Relaxed structures: AlAs0.6875P0.3125/AlAs0.5625P0.4375 on GaAs(110)

Each layer is strained to the substrate's lattice, and an alloy is one quasirandom cell.

A superlattice of the two layers (Al64As40P24), relaxed in r2SCAN:
128
Lattice="7.9917 0 0 0 11.302 0 0 0 31.4139" pbc="T T T"
Al 3.997 5.694 0.944
Al 7.991 5.701 0.939
Al 7.946 11.284 0.939
As 1.991 4.258 0.97
As 6.001 4.259 0.952
As 1.989 9.881 0.955
P 6.003 9.878 0.968
Al 4.042 11.244 0.97
As 4.002 1.38 2.948
Al 2 2.812 2.949
Al 5.992 2.818 2.942
As 7.985 7.111 2.944
As 7.986 1.381 2.961
As 4.003 7.109 2.964
Al 1.993 8.524 2.995
Al 5.999 8.555 2.96
As 2.001 4.244 4.936
As 5.991 4.243 4.927
Al 7.986 5.658 4.911
P 1.998 9.901 4.938
P 5.994 9.899 4.938
Al 3.998 11.23 4.922
Al 4.002 5.688 4.97
Al 7.989 11.253 4.97
Al 2.039 8.476 6.849
As 4.002 1.389 6.881
P 7.984 1.382 6.884
Al 1.954 2.764 6.891
Al 6.037 2.774 6.881
P 4.004 7.108 6.884
As 7.984 7.108 6.875
Al 5.953 8.511 6.887
As 2 4.247 8.844
As 5.992 4.246 8.844
Al 3.996 5.697 8.811
As 1.996 9.898 8.846
P 5.995 9.894 8.845
Al 7.949 11.287 8.814
Al 0 5.67 8.854
Al 4.039 11.261 8.856
As 4.003 1.385 10.838
As 7.985 1.384 10.838
Al 2.002 2.81 10.828
Al 5.989 2.82 10.839
As 4.004 7.106 10.835
As 7.983 7.108 10.836
Al 5.997 8.555 10.831
Al 1.994 8.52 10.873
As 2 4.246 12.813
As 5.991 4.246 12.824
Al 4.002 5.69 12.847
Al 7.986 5.661 12.805
P 1.997 9.898 12.816
P 5.994 9.897 12.812
Al 3.998 11.226 12.803
Al 7.988 11.252 12.844
Al 2.041 8.482 14.733
As 4.001 1.386 14.761
P 7.985 1.379 14.759
Al 1.954 2.763 14.766
Al 6.036 2.77 14.774
P 4.003 7.111 14.759
As 7.985 7.113 14.768
Al 5.953 8.513 14.764
As 2.001 4.244 16.718
As 5.991 4.243 16.739
Al 3.997 5.693 16.682
Al 7.99 5.666 16.74
As 1.998 9.9 16.736
P 5.994 9.897 16.72
Al 4.042 11.27 16.744
Al 7.946 11.292 16.693
As 4.013 1.398 18.729
As 7.976 1.396 18.713
Al 2 2.811 18.705
As 4.011 7.09 18.709
As 7.976 7.091 18.73
Al 1.993 8.499 18.749
Al 5.999 8.546 18.697
Al 5.993 2.858 18.766
As 1.991 4.259 20.679
P 6.002 4.259 20.691
Al 4.045 5.646 20.707
Al 7.944 5.656 20.714
P 1.99 9.88 20.683
P 6.002 9.88 20.678
Al 3.998 11.206 20.672
Al 7.989 11.244 20.702
As 4.01 1.397 22.602
P 7.976 1.39 22.599
Al 1.954 2.759 22.612
Al 6.036 2.803 22.573
P 4.01 7.095 22.599
P 7.978 7.096 22.608
Al 1.998 8.424 22.571
Al 5.994 8.467 22.612
Al 3.998 5.69 24.522
Al 7.99 5.698 24.532
P 6.002 9.881 24.55
Al 7.943 11.289 24.525
As 1.991 4.255 24.551
As 6 4.255 24.553
As 1.99 9.884 24.552
Al 4.045 11.254 24.565
As 4.011 1.393 26.546
As 7.977 1.392 26.544
Al 1.997 2.812 26.532
As 4.01 7.092 26.545
As 7.977 7.094 26.545
Al 6 8.547 26.533
Al 5.996 2.857 26.576
Al 1.992 8.503 26.578
As 1.991 4.257 28.509
P 6.001 4.256 28.502
Al 4.045 5.644 28.537
Al 7.944 5.653 28.528
P 1.99 9.882 28.512
P 6.001 9.882 28.512
Al 3.998 11.21 28.499
Al 7.989 11.245 28.535
As 4.011 1.4 30.43
P 7.975 1.393 30.431
Al 1.954 2.76 30.443
Al 6.036 2.807 30.387
P 4.011 7.092 30.431
P 7.977 7.092 30.423
Al 1.996 8.418 30.394
Al 5.996 8.465 30.442
